Relaxed structures from a DFT study of Hf(NMe2)4 adsorbed on TiN(111), with a full layer of O in the places of the next N, and H on one O in three

They can include metastable forms and reference structures, such as a clean host or a free molecule. Learned potentials proposed many of the starting structures, and made any amorphous part.

A slab (C8H31HfN67O42Ti84), relaxed in r2SCAN+rVV10 with the first 84 atoms held:
233
Lattice="13.6884 0 0 -6.8442 11.8545 0 0 0 34" pbc="T T F"
O 4.563 0 5
O 1.629 0.565 5
O 12.385 1.129 5
O 9.452 1.694 5
O 6.518 2.258 5
O 3.585 2.822 5
O 0.652 3.387 5
O -2.281 3.951 5
O 8.474 4.516 5
O 5.541 5.08 5
O 2.607 5.645 5
O -0.326 6.21 5
O -3.259 6.774 5
O 7.496 7.338 5
O 4.563 7.903 5
O 1.63 8.467 5
O -1.304 9.032 5
O -4.237 9.597 5
O 6.518 10.161 5
O 3.585 10.726 5
O 0.652 11.29 5
Ti 9.126 0 5.95
Ti 6.192 0.565 5.95
Ti 3.259 1.129 5.95
Ti 0.326 1.694 5.95
Ti 11.081 2.258 5.95
Ti 8.148 2.822 5.95
Ti 5.215 3.387 5.95
Ti 2.281 3.951 5.95
Ti -0.652 4.516 5.95
Ti 10.103 5.08 5.95
Ti 7.17 5.645 5.95
Ti 4.237 6.21 5.95
Ti 1.304 6.774 5.95
Ti -1.63 7.338 5.95
Ti -4.563 7.903 5.95
Ti 6.192 8.467 5.95
Ti 3.259 9.032 5.95
Ti 0.326 9.597 5.95
Ti -2.607 10.161 5.95
Ti -5.541 10.726 5.95
Ti 5.215 11.29 5.95
N 0 0 7.17
N 10.755 0.565 7.17
N 7.822 1.129 7.17
N 4.889 1.694 7.17
N 1.956 2.258 7.17
N -0.978 2.822 7.17
N 9.777 3.387 7.17
N 6.844 3.951 7.17
N 3.911 4.516 7.17
N 0.978 5.08 7.17
N -1.956 5.645 7.17
N 8.8 6.21 7.17
N 5.867 6.774 7.17
N 2.933 7.338 7.17
N 0 7.903 7.17
N -2.933 8.467 7.17
N 7.822 9.032 7.17
N 4.889 9.597 7.17
N 1.956 10.161 7.17
N -0.978 10.726 7.17
N -3.911 11.29 7.17
Ti 4.563 0 8.389
Ti 1.629 0.565 8.389
Ti 12.385 1.129 8.389
Ti 9.452 1.694 8.389
Ti 6.518 2.258 8.389
Ti 3.585 2.822 8.389
Ti 0.652 3.387 8.389
Ti -2.281 3.951 8.389
Ti 8.474 4.516 8.389
Ti 5.541 5.08 8.389
Ti 2.607 5.645 8.389
Ti -0.326 6.21 8.389
Ti -3.259 6.774 8.389
Ti 7.496 7.338 8.389
Ti 4.563 7.903 8.389
Ti 1.63 8.467 8.389
Ti -1.304 9.032 8.389
Ti -4.237 9.597 8.389
Ti 6.518 10.161 8.389
Ti 3.585 10.726 8.389
Ti 0.652 11.29 8.389
N 9.124 0.003 9.614
N 6.201 0.565 9.614
N 3.261 1.125 9.613
N 0.324 1.695 9.613
N 11.088 2.258 9.614
N 8.152 2.821 9.611
N 5.215 3.385 9.612
N 2.288 3.951 9.613
N -0.65 4.512 9.614
N 10.102 5.083 9.614
N 7.173 5.644 9.611
N 4.239 6.203 9.612
N 1.304 6.774 9.611
N -1.624 7.337 9.611
N -4.561 7.899 9.612
N 6.192 8.469 9.613
N 3.266 9.033 9.614
N 0.327 9.594 9.61
N -2.608 10.162 9.614
N -5.533 10.726 9.612
N 5.217 11.286 9.612
Ti 10.759 0.562 10.836
Ti 7.83 1.137 10.847
Ti 4.894 1.687 10.837
Ti 1.958 2.256 10.837
Ti 9.785 3.384 10.838
Ti 6.849 3.949 10.835
Ti 3.919 4.51 10.848
Ti 0.987 5.073 10.833
Ti -1.956 5.641 10.834
Ti 8.795 6.206 10.845
Ti 5.871 6.772 10.836
Ti 2.943 7.332 10.829
Ti -2.931 8.46 10.833
Ti 7.828 9.032 10.834
Ti 1.96 10.164 10.83
Ti -0.971 10.73 10.833
Ti -6.838 11.85 10.832
Ti -0.973 2.824 10.856
Ti 0.004 7.902 10.852
Ti 4.891 9.596 10.855
Ti -3.904 11.287 10.856
N 1.644 0.552 12.068
N 12.39 1.139 12.068
N 9.44 1.686 12.069
N 6.532 2.244 12.068
N 3.589 2.835 12.069
N 0.644 3.382 12.069
N -2.268 3.941 12.07
N 8.481 4.528 12.067
N 5.527 5.075 12.065
N 2.612 5.641 12.071
N -0.325 6.213 12.058
N -3.252 6.773 12.072
N 7.511 7.328 12.064
N 4.568 7.912 12.066
N 1.625 8.466 12.054
N -1.293 9.023 12.061
N -4.232 9.607 12.066
N 6.51 10.155 12.067
N 3.598 10.717 12.066
N 0.655 11.286 12.074
N -2.289 11.849 12.068
Ti 6.118 0.528 13.25
Ti 3.281 1.21 13.249
Ti 0.396 1.638 13.24
Ti 8.166 2.904 13.248
Ti 5.281 3.332 13.241
Ti -0.633 4.594 13.249
Ti 10.172 5.035 13.239
Ti 7.089 5.616 13.244
Ti 4.245 6.291 13.245
Ti -4.538 7.98 13.239
Ti 6.259 8.409 13.242
Ti 3.184 9.004 13.237
Ti -2.542 10.108 13.235
Ti 5.232 11.372 13.248
Ti 2.342 11.793 13.243
Ti 10.998 2.232 13.25
Ti 2.2 3.93 13.25
Ti 1.316 6.76 13.259
Ti -1.634 7.33 13.298
Ti 0.326 9.604 13.293
Ti -5.619 10.694 13.251
O 10.759 0.559 14.275
O 4.898 1.688 14.276
O 1.961 2.258 14.276
O 9.786 3.392 14.28
O 6.849 3.95 14.275
O 0.982 5.084 14.287
O -1.949 5.644 14.287
O 5.867 6.771 14.275
O 2.931 7.343 14.281
O 0.012 7.895 14.304
O -2.927 8.456 14.272
O 7.833 9.025 14.275
O 1.959 10.155 14.276
O -0.966 10.719 14.284
O -6.838 11.852 14.276
O 7.828 1.128 14.381
O -0.972 2.805 14.38
O 3.917 4.511 14.383
O 8.79 6.213 14.368
O 4.896 9.594 14.38
O -3.906 11.287 14.382
H 7.832 1.144 15.342
H -0.961 2.716 15.337
H 3.96 4.468 15.343
H 8.753 6.232 15.328
H 4.94 9.603 15.34
H -3.919 11.304 15.343
H 0.585 7.639 15.907
H 10.211 5.315 16.351
H -2.065 8.569 16.365
H 2.438 9.012 16.415
H -1.316 4.353 16.523
H 2.781 6.694 16.471
H 1.42 5.585 16.605
H -1.892 10.293 16.597
N 0.925 7.614 16.899
C 1.872 6.479 17.036
H -3.411 9.453 17.05
H 0.919 9.727 16.953
C 1.615 8.905 17.124
C -2.314 9.391 17.058
C 10.275 5.805 17.329
H -3.874 6.795 17.274
C -1.321 4.655 17.577
N -2.027 5.919 17.727
H -0.275 4.742 17.904
H 9.706 5.198 18.046
H 2.106 6.325 18.092
H 2 8.945 18.146
H -1.781 3.86 18.18
Hf -0.83 7.413 18.276
N -1.788 9.152 18.397
H -1.653 11.165 19.002
C -2.079 10.208 19.333
H -3.162 10.355 19.442
N -0.023 6.963 20.065
H 0.685 8.951 20.114
H -1.67 9.971 20.317
H -0.634 4.983 20.371
C 0.717 8.032 20.713
C -0.047 5.759 20.865
H 1.775 7.77 20.858
H 0.966 5.368 21.036
H 0.295 8.275 21.698
H -0.496 5.944 21.851

A slab (C8H31HfN67O42Ti84), relaxed in r2SCAN+rVV10 with the first 84 atoms held:
233
Lattice="13.6884 0 0 -6.8442 11.8545 0 0 0 34" pbc="T T F"
O 4.563 0 5
O 1.629 0.565 5
O 12.385 1.129 5
O 9.452 1.694 5
O 6.518 2.258 5
O 3.585 2.822 5
O 0.652 3.387 5
O -2.281 3.951 5
O 8.474 4.516 5
O 5.541 5.08 5
O 2.607 5.645 5
O -0.326 6.21 5
O -3.259 6.774 5
O 7.496 7.338 5
O 4.563 7.903 5
O 1.63 8.467 5
O -1.304 9.032 5
O -4.237 9.597 5
O 6.518 10.161 5
O 3.585 10.726 5
O 0.652 11.29 5
Ti 9.126 0 5.95
Ti 6.192 0.565 5.95
Ti 3.259 1.129 5.95
Ti 0.326 1.694 5.95
Ti 11.081 2.258 5.95
Ti 8.148 2.822 5.95
Ti 5.215 3.387 5.95
Ti 2.281 3.951 5.95
Ti -0.652 4.516 5.95
Ti 10.103 5.08 5.95
Ti 7.17 5.645 5.95
Ti 4.237 6.21 5.95
Ti 1.304 6.774 5.95
Ti -1.63 7.338 5.95
Ti -4.563 7.903 5.95
Ti 6.192 8.467 5.95
Ti 3.259 9.032 5.95
Ti 0.326 9.597 5.95
Ti -2.607 10.161 5.95
Ti -5.541 10.726 5.95
Ti 5.215 11.29 5.95
N 0 0 7.17
N 10.755 0.565 7.17
N 7.822 1.129 7.17
N 4.889 1.694 7.17
N 1.956 2.258 7.17
N -0.978 2.822 7.17
N 9.777 3.387 7.17
N 6.844 3.951 7.17
N 3.911 4.516 7.17
N 0.978 5.08 7.17
N -1.956 5.645 7.17
N 8.8 6.21 7.17
N 5.867 6.774 7.17
N 2.933 7.338 7.17
N 0 7.903 7.17
N -2.933 8.467 7.17
N 7.822 9.032 7.17
N 4.889 9.597 7.17
N 1.956 10.161 7.17
N -0.978 10.726 7.17
N -3.911 11.29 7.17
Ti 4.563 0 8.389
Ti 1.629 0.565 8.389
Ti 12.385 1.129 8.389
Ti 9.452 1.694 8.389
Ti 6.518 2.258 8.389
Ti 3.585 2.822 8.389
Ti 0.652 3.387 8.389
Ti -2.281 3.951 8.389
Ti 8.474 4.516 8.389
Ti 5.541 5.08 8.389
Ti 2.607 5.645 8.389
Ti -0.326 6.21 8.389
Ti -3.259 6.774 8.389
Ti 7.496 7.338 8.389
Ti 4.563 7.903 8.389
Ti 1.63 8.467 8.389
Ti -1.304 9.032 8.389
Ti -4.237 9.597 8.389
Ti 6.518 10.161 8.389
Ti 3.585 10.726 8.389
Ti 0.652 11.29 8.389
N 9.124 0.002 9.612
N 6.199 0.565 9.613
N 3.261 1.124 9.613
N 0.324 1.695 9.613
N 11.088 2.258 9.612
N 8.149 2.819 9.612
N 5.214 3.388 9.613
N 2.289 3.951 9.612
N -0.65 4.512 9.612
N 10.102 5.082 9.613
N 7.178 5.645 9.613
N 4.24 6.205 9.611
N 1.302 6.776 9.612
N -1.623 7.339 9.613
N -4.56 7.899 9.613
N 6.192 8.469 9.613
N 3.267 9.032 9.612
N 0.327 9.592 9.612
N -2.609 10.162 9.613
N -5.534 10.726 9.613
N 5.217 11.286 9.612
Ti 10.759 0.564 10.833
Ti 4.894 1.691 10.836
Ti 1.959 2.256 10.834
Ti 9.783 3.384 10.835
Ti 6.848 3.95 10.836
Ti 0.984 5.078 10.831
Ti -1.952 5.644 10.834
Ti 5.873 6.771 10.834
Ti 2.938 7.337 10.831
Ti -2.926 8.464 10.837
Ti 7.827 9.031 10.835
Ti 1.961 10.158 10.831
Ti -0.974 10.724 10.835
Ti -6.838 11.851 10.835
Ti 7.827 1.128 10.85
Ti -0.973 2.821 10.85
Ti 3.917 4.514 10.85
Ti 8.805 6.209 10.851
Ti 0.005 7.902 10.851
Ti 4.895 9.596 10.851
Ti -3.906 11.289 10.852
N 1.643 0.554 12.069
N 12.391 1.139 12.069
N 9.443 1.689 12.066
N 6.531 2.248 12.07
N 3.592 2.832 12.067
N 0.644 3.38 12.064
N -2.269 3.94 12.066
N 8.48 4.526 12.069
N 5.534 5.073 12.066
N 2.62 5.635 12.063
N -0.321 6.22 12.067
N -3.265 6.769 12.07
N 7.51 7.329 12.069
N 4.569 7.913 12.066
N 1.623 8.461 12.064
N -1.291 9.02 12.069
N -4.231 9.607 12.07
N 6.51 10.155 12.069
N 3.599 10.715 12.065
N 0.656 11.3 12.066
N -2.289 11.849 12.069
Ti 0.391 1.64 13.25
Ti 2.21 3.922 13.242
Ti -0.635 4.591 13.242
Ti 10.169 5.027 13.249
Ti 4.256 6.282 13.243
Ti 1.369 6.722 13.246
Ti 6.257 8.415 13.25
Ti 3.185 9.003 13.25
Ti 0.343 9.669 13.246
Ti -2.542 10.107 13.25
Ti 2.345 11.803 13.24
Ti 6.117 0.537 13.254
Ti 3.277 1.207 13.252
Ti 11.006 2.229 13.253
Ti 8.167 2.899 13.252
Ti 5.279 3.335 13.254
Ti 7.095 5.617 13.252
Ti -1.702 7.311 13.261
Ti -4.544 7.98 13.252
Ti -5.616 10.697 13.254
Ti 5.232 11.366 13.252
O 10.759 0.56 14.268
O 4.896 1.69 14.27
O 1.961 2.258 14.269
O 9.785 3.384 14.27
O 6.851 3.949 14.271
O 0.982 5.078 14.256
O -1.947 5.639 14.27
O 5.873 6.771 14.264
O 2.942 7.335 14.267
O -2.926 8.465 14.272
O 7.828 9.028 14.271
O 1.962 10.158 14.257
O -0.969 10.722 14.269
O -6.838 11.852 14.27
O 7.829 1.122 14.385
O -0.972 2.821 14.383
O 3.911 4.516 14.383
O 8.805 6.205 14.384
O 0.018 7.899 14.386
O 4.889 9.592 14.384
O -3.906 11.287 14.383
H 7.836 1.115 15.348
H -0.97 2.822 15.346
H 3.875 4.525 15.346
H 8.807 6.201 15.346
H 0.085 7.875 15.348
H 4.868 9.597 15.348
H -3.904 11.284 15.346
H 3.071 10.924 16.29
H 1.745 4.471 16.39
H -0.352 5.804 16.375
H 4.122 7.323 16.381
H 0.592 10.441 16.373
H 5.702 7.909 16.934
H 5.335 6.183 16.97
C 4.901 7.181 17.148
C 3.122 10.566 17.327
C 1.94 4.856 17.401
C -0.085 6.126 17.392
C 0.766 10.147 17.417
H 4.114 10.134 17.503
H 3.023 4.898 17.564
N 1.348 6.166 17.597
H -0.534 7.112 17.564
N 2.09 9.595 17.619
H -0.008 9.418 17.689
H 3.041 11.451 17.98
H 1.538 4.117 18.113
H -0.578 5.43 18.091
H 0.598 11.034 18.05
Hf 2.378 7.739 18.415
N 4.358 7.325 18.482
H 6.167 7.86 19.431
H 5.794 6.131 19.468
C 5.344 7.134 19.516
N 1.691 7.881 20.322
H 1.272 5.828 20.477
H 4.887 7.254 20.5
H 1.925 9.959 20.496
C 1.202 6.742 21.072
C 1.577 9.107 21.084
H 0.149 6.871 21.366
H 0.536 9.304 21.382
H 1.779 6.588 21.996
H 2.173 9.066 22.008

A slab (C8H31HfN67O42Ti84), relaxed in r2SCAN+rVV10 with the first 84 atoms held:
233
Lattice="13.6884 0 0 -6.8442 11.8545 0 0 0 34" pbc="T T F"
O 4.563 0 5
O 1.629 0.565 5
O 12.385 1.129 5
O 9.452 1.694 5
O 6.518 2.258 5
O 3.585 2.822 5
O 0.652 3.387 5
O -2.281 3.951 5
O 8.474 4.516 5
O 5.541 5.08 5
O 2.607 5.645 5
O -0.326 6.21 5
O -3.259 6.774 5
O 7.496 7.338 5
O 4.563 7.903 5
O 1.63 8.467 5
O -1.304 9.032 5
O -4.237 9.597 5
O 6.518 10.161 5
O 3.585 10.726 5
O 0.652 11.29 5
Ti 9.126 0 5.95
Ti 6.192 0.565 5.95
Ti 3.259 1.129 5.95
Ti 0.326 1.694 5.95
Ti 11.081 2.258 5.95
Ti 8.148 2.822 5.95
Ti 5.215 3.387 5.95
Ti 2.281 3.951 5.95
Ti -0.652 4.516 5.95
Ti 10.103 5.08 5.95
Ti 7.17 5.645 5.95
Ti 4.237 6.21 5.95
Ti 1.304 6.774 5.95
Ti -1.63 7.338 5.95
Ti -4.563 7.903 5.95
Ti 6.192 8.467 5.95
Ti 3.259 9.032 5.95
Ti 0.326 9.597 5.95
Ti -2.607 10.161 5.95
Ti -5.541 10.726 5.95
Ti 5.215 11.29 5.95
N 0 0 7.17
N 10.755 0.565 7.17
N 7.822 1.129 7.17
N 4.889 1.694 7.17
N 1.956 2.258 7.17
N -0.978 2.822 7.17
N 9.777 3.387 7.17
N 6.844 3.951 7.17
N 3.911 4.516 7.17
N 0.978 5.08 7.17
N -1.956 5.645 7.17
N 8.8 6.21 7.17
N 5.867 6.774 7.17
N 2.933 7.338 7.17
N 0 7.903 7.17
N -2.933 8.467 7.17
N 7.822 9.032 7.17
N 4.889 9.597 7.17
N 1.956 10.161 7.17
N -0.978 10.726 7.17
N -3.911 11.29 7.17
Ti 4.563 0 8.389
Ti 1.629 0.565 8.389
Ti 12.385 1.129 8.389
Ti 9.452 1.694 8.389
Ti 6.518 2.258 8.389
Ti 3.585 2.822 8.389
Ti 0.652 3.387 8.389
Ti -2.281 3.951 8.389
Ti 8.474 4.516 8.389
Ti 5.541 5.08 8.389
Ti 2.607 5.645 8.389
Ti -0.326 6.21 8.389
Ti -3.259 6.774 8.389
Ti 7.496 7.338 8.389
Ti 4.563 7.903 8.389
Ti 1.63 8.467 8.389
Ti -1.304 9.032 8.389
Ti -4.237 9.597 8.389
Ti 6.518 10.161 8.389
Ti 3.585 10.726 8.389
Ti 0.652 11.29 8.389
N 9.126 0.002 9.614
N 6.199 0.564 9.616
N 3.261 1.127 9.611
N 0.327 1.691 9.613
N 11.09 2.259 9.614
N 8.15 2.819 9.614
N 5.21 3.39 9.613
N 2.285 3.95 9.615
N -0.65 4.513 9.615
N 10.104 5.082 9.612
N 7.176 5.642 9.608
N 4.241 6.209 9.614
N 1.307 6.772 9.614
N -1.624 7.34 9.617
N -4.559 7.901 9.611
N 6.191 8.468 9.613
N 3.265 9.032 9.614
N 0.328 9.589 9.613
N -2.605 10.163 9.609
N -5.535 10.725 9.612
N 5.215 11.287 9.61
Ti 10.761 0.567 10.838
Ti 4.895 1.697 10.83
Ti 1.959 2.264 10.833
Ti 9.788 3.381 10.828
Ti 6.838 3.945 10.83
Ti 3.912 4.523 10.845
Ti 0.981 5.08 10.842
Ti -1.945 5.637 10.83
Ti 5.875 6.769 10.835
Ti 2.934 7.335 10.835
Ti -2.929 8.472 10.835
Ti 7.824 9.031 10.817
Ti 1.96 10.157 10.836
Ti -0.965 10.717 10.831
Ti 6.843 11.847 10.835
Ti 7.827 1.129 10.857
Ti -0.961 2.814 10.851
Ti 8.803 6.218 10.857
Ti 0.01 7.894 10.854
Ti 4.9 9.594 10.856
Ti -3.907 11.285 10.851
N 7.506 7.334 12.049
N 1.64 0.562 12.052
N 12.391 1.143 12.069
N 9.443 1.689 12.069
N 6.531 2.247 12.067
N 3.59 2.82 12.073
N 0.64 3.379 12.074
N -2.281 3.953 12.075
N 8.482 4.519 12.052
N 5.538 5.077 12.07
N 2.627 5.631 12.075
N -0.323 6.225 12.075
N -3.26 6.766 12.057
N 4.57 7.91 12.062
N 1.624 8.463 12.073
N -1.302 9.031 12.074
N -4.234 9.588 12.059
N 6.525 10.157 12.061
N 3.6 10.714 12.065
N 0.659 11.3 12.07
N -2.287 11.849 12.055
Ti 6.115 0.536 13.245
Ti 11.005 2.234 13.246
Ti 8.164 2.904 13.248
Ti 5.28 3.335 13.241
Ti 2.203 3.913 13.248
Ti -0.637 4.602 13.247
Ti 1.377 6.716 13.247
Ti -4.55 7.916 13.246
Ti 6.241 8.421 13.21
Ti 0.337 9.674 13.246
Ti -5.556 10.725 13.223
Ti 5.238 11.363 13.238
Ti 2.351 11.8 13.248
Ti 3.268 1.147 13.292
Ti 0.385 1.625 13.252
Ti 10.115 5.071 13.299
Ti 7.145 5.628 13.255
Ti 4.277 6.287 13.255
Ti -1.715 7.324 13.253
Ti 3.185 9.01 13.26
Ti -2.585 10.145 13.278
O 8.795 6.201 14.24
O -3.904 11.292 14.243
O 10.768 0.562 14.274
O 4.89 1.692 14.274
O 1.966 2.243 14.282
O 9.786 3.391 14.277
O 6.847 3.954 14.275
O 0.983 5.075 14.277
O -1.961 5.644 14.28
O 5.897 6.782 14.307
O 2.951 7.337 14.28
O -2.939 8.476 14.298
O 4.899 9.597 14.299
O 1.963 10.159 14.281
O -0.979 10.719 14.277
O 6.858 11.825 14.307
O 7.827 1.126 14.38
O -0.972 2.822 14.383
O 3.915 4.511 14.383
O 0.007 7.897 14.383
O 7.83 9.026 14.532
H 7.825 1.121 15.342
H -0.986 2.855 15.343
H 3.894 4.478 15.344
H 0.028 7.889 15.344
H 5.172 9.576 15.27
H 8.196 6.662 15.628
H -4.487 11.007 15.631
H -3.427 7.334 16.549
N 8.183 6.93 16.642
H 4.875 7.528 16.618
H 3.622 8.745 16.613
H 4.143 11.037 16.573
H 0.843 0.522 16.708
H 9.842 5.632 16.65
Hf 7.584 9.087 16.652
H -2.916 9.544 16.684
N -4.638 10.779 16.651
H -2.591 11.271 16.655
H 6.28 6.057 16.823
N 5.58 9.508 16.806
H 5.784 11.608 16.792
C 9.582 6.624 17.027
C 4.577 8.472 17.076
C -3.246 10.506 17.081
C 5.074 10.847 17.119
H 2.483 0.95 17.18
H 7.618 4.977 17.203
C 1.715 0.175 17.262
C 7.252 6.002 17.311
H 9.69 6.648 18.108
H 4.415 8.324 18.151
H -3.175 10.521 18.166
H 4.883 10.972 18.192
H 1.464 0.007 18.311
H 7.164 6.26 18.368
N 7.827 9.028 18.729
H -3.788 8.603 18.826
H 5.814 9.431 19.23
C -4.644 8.771 19.475
C 6.769 9.228 19.705
H 8.939 7.884 20.122
H -4.396 9.613 20.142
H 6.646 8.343 20.349
H 6.999 10.072 20.375

A slab (C8H31HfN67O42Ti84), relaxed in r2SCAN+rVV10 with the first 84 atoms held:
233
Lattice="13.6884 0 0 -6.8442 11.8545 0 0 0 34" pbc="T T F"
O 4.563 0 5
O 1.629 0.565 5
O 12.385 1.129 5
O 9.452 1.694 5
O 6.518 2.258 5
O 3.585 2.822 5
O 0.652 3.387 5
O -2.281 3.951 5
O 8.474 4.516 5
O 5.541 5.08 5
O 2.607 5.645 5
O -0.326 6.21 5
O -3.259 6.774 5
O 7.496 7.338 5
O 4.563 7.903 5
O 1.63 8.467 5
O -1.304 9.032 5
O -4.237 9.597 5
O 6.518 10.161 5
O 3.585 10.726 5
O 0.652 11.29 5
Ti 9.126 0 5.95
Ti 6.192 0.565 5.95
Ti 3.259 1.129 5.95
Ti 0.326 1.694 5.95
Ti 11.081 2.258 5.95
Ti 8.148 2.822 5.95
Ti 5.215 3.387 5.95
Ti 2.281 3.951 5.95
Ti -0.652 4.516 5.95
Ti 10.103 5.08 5.95
Ti 7.17 5.645 5.95
Ti 4.237 6.21 5.95
Ti 1.304 6.774 5.95
Ti -1.63 7.338 5.95
Ti -4.563 7.903 5.95
Ti 6.192 8.467 5.95
Ti 3.259 9.032 5.95
Ti 0.326 9.597 5.95
Ti -2.607 10.161 5.95
Ti -5.541 10.726 5.95
Ti 5.215 11.29 5.95
N 0 0 7.17
N 10.755 0.565 7.17
N 7.822 1.129 7.17
N 4.889 1.694 7.17
N 1.956 2.258 7.17
N -0.978 2.822 7.17
N 9.777 3.387 7.17
N 6.844 3.951 7.17
N 3.911 4.516 7.17
N 0.978 5.08 7.17
N -1.956 5.645 7.17
N 8.8 6.21 7.17
N 5.867 6.774 7.17
N 2.933 7.338 7.17
N 0 7.903 7.17
N -2.933 8.467 7.17
N 7.822 9.032 7.17
N 4.889 9.597 7.17
N 1.956 10.161 7.17
N -0.978 10.726 7.17
N -3.911 11.29 7.17
Ti 4.563 0 8.389
Ti 1.629 0.565 8.389
Ti 12.385 1.129 8.389
Ti 9.452 1.694 8.389
Ti 6.518 2.258 8.389
Ti 3.585 2.822 8.389
Ti 0.652 3.387 8.389
Ti -2.281 3.951 8.389
Ti 8.474 4.516 8.389
Ti 5.541 5.08 8.389
Ti 2.607 5.645 8.389
Ti -0.326 6.21 8.389
Ti -3.259 6.774 8.389
Ti 7.496 7.338 8.389
Ti 4.563 7.903 8.389
Ti 1.63 8.467 8.389
Ti -1.304 9.032 8.389
Ti -4.237 9.597 8.389
Ti 6.518 10.161 8.389
Ti 3.585 10.726 8.389
Ti 0.652 11.29 8.389
N 9.127 -0.001 9.611
N 6.198 0.561 9.608
N 3.263 1.127 9.614
N 0.328 1.694 9.617
N 11.084 2.259 9.615
N 8.151 2.819 9.611
N 5.215 3.387 9.612
N 2.286 3.951 9.612
N -0.649 4.508 9.613
N 10.106 5.082 9.609
N 7.176 5.645 9.612
N 4.237 6.208 9.608
N 1.304 6.775 9.615
N -1.623 7.338 9.615
N -4.561 7.901 9.611
N 6.193 8.467 9.614
N 3.269 9.034 9.613
N 0.328 9.593 9.614
N -2.611 10.164 9.614
N -5.538 10.724 9.614
N 5.216 11.291 9.616
Ti 10.763 0.561 10.836
Ti 4.901 1.686 10.835
Ti 1.955 2.254 10.833
Ti -0.982 2.814 10.85
Ti 9.782 3.391 10.838
Ti 6.852 3.95 10.814
Ti 0.98 5.074 10.833
Ti -1.942 5.636 10.834
Ti 5.867 6.77 10.832
Ti 2.94 7.347 10.835
Ti -2.926 8.47 10.831
Ti 7.827 9.036 10.835
Ti 4.905 9.597 10.846
Ti 1.965 10.154 10.831
Ti -0.983 10.72 10.834
Ti -3.911 11.297 10.849
Ti -6.836 11.852 10.844
Ti 7.825 1.133 10.853
Ti 3.921 4.515 10.853
Ti 8.802 6.204 10.855
Ti 0.005 7.902 10.857
N 1.648 0.551 12.074
N 12.39 1.147 12.076
N 9.45 1.687 12.053
N 6.52 2.26 12.055
N 3.586 2.827 12.054
N 0.658 3.387 12.076
N -2.272 3.945 12.074
N 8.473 4.512 12.055
N 5.549 5.079 12.055
N 2.618 5.635 12.057
N -0.319 6.22 12.07
N -3.265 6.771 12.055
N 7.507 7.335 12.053
N 4.567 7.906 12.072
N 1.621 8.463 12.069
N -1.291 9.02 12.07
N -4.231 9.596 12.075
N 6.504 10.153 12.075
N 3.59 10.721 12.074
N 0.657 11.296 12.055
N -2.281 11.851 12.072
Ti 3.294 1.202 13.249
Ti 0.402 1.642 13.243
Ti 8.172 2.829 13.219
Ti 5.219 3.364 13.221
Ti -0.635 4.593 13.246
Ti 10.13 5.055 13.25
Ti 7.152 5.659 13.224
Ti 1.373 6.72 13.243
Ti -1.71 7.307 13.249
Ti 6.248 8.398 13.25
Ti 3.184 9.002 13.247
Ti 0.346 9.678 13.247
Ti -2.543 10.108 13.243
Ti -5.622 10.69 13.25
Ti 5.227 11.38 13.249
Ti 6.161 0.551 13.267
Ti 10.995 2.248 13.257
Ti 2.266 3.949 13.303
Ti 4.242 6.234 13.265
Ti -4.554 7.931 13.285
Ti 2.301 11.833 13.279
O 0.006 -0.001 14.277
O 10.75 0.566 14.283
O 7.822 1.119 14.255
O 4.918 1.7 14.299
O 1.975 2.262 14.281
O 9.749 3.399 14.326
O 3.924 4.516 14.252
O 0.986 5.072 14.278
O -1.953 5.637 14.276
O 8.806 6.21 14.254
O 5.875 6.75 14.302
O 2.95 7.335 14.277
O -2.93 8.462 14.28
O 7.829 9.018 14.282
O 1.966 10.162 14.28
O -0.973 10.728 14.277
O -0.97 2.818 14.386
O 0.005 7.899 14.38
O 4.895 9.597 14.383
O -3.908 11.285 14.384
O 6.842 3.945 14.552
H -0.915 2.805 15.345
H 0.014 7.898 15.341
H 4.891 9.617 15.343
H -3.923 11.263 15.344
H 7.739 1.545 15.608
H 4.635 4.462 15.601
H 8.625 5.83 15.587
H 4.162 2.456 16.357
H 4.9 6.475 16.442
H 9.852 2.181 16.532
H 9.401 0.487 16.601
Hf 7.103 3.92 16.581
N 4.917 4.391 16.619
H 10.348 4.482 16.602
H -3.145 6.226 16.597
N 7.775 1.826 16.667
N 8.543 5.575 16.657
H 7.011 7.016 16.787
H 5.82 1.073 16.907
C 9.172 1.474 17.01
H 3 3.596 17.021
C 9.964 5.407 17.033
H 8.632 7.652 17.017
C 4.044 3.277 17.067
C 4.513 5.723 17.131
H 3.422 5.799 17.117
H 0.251 11.724 17.061
C 7.977 6.806 17.247
C 6.82 0.9 17.307
H 9.315 1.467 18.09
H 4.287 2.943 18.073
H 10.083 5.407 18.116
H 4.885 5.909 18.136
H 7.863 6.698 18.327
H 6.815 1.043 18.389
H 8.906 3.581 18.446
N 6.824 3.97 18.642
C 8.138 3.724 19.213
H 4.882 4.327 19.382
C 5.892 4.137 19.731
H 8.152 2.819 19.84
H 8.478 4.565 19.838
H 5.86 3.242 20.373
H 6.182 4.978 20.381
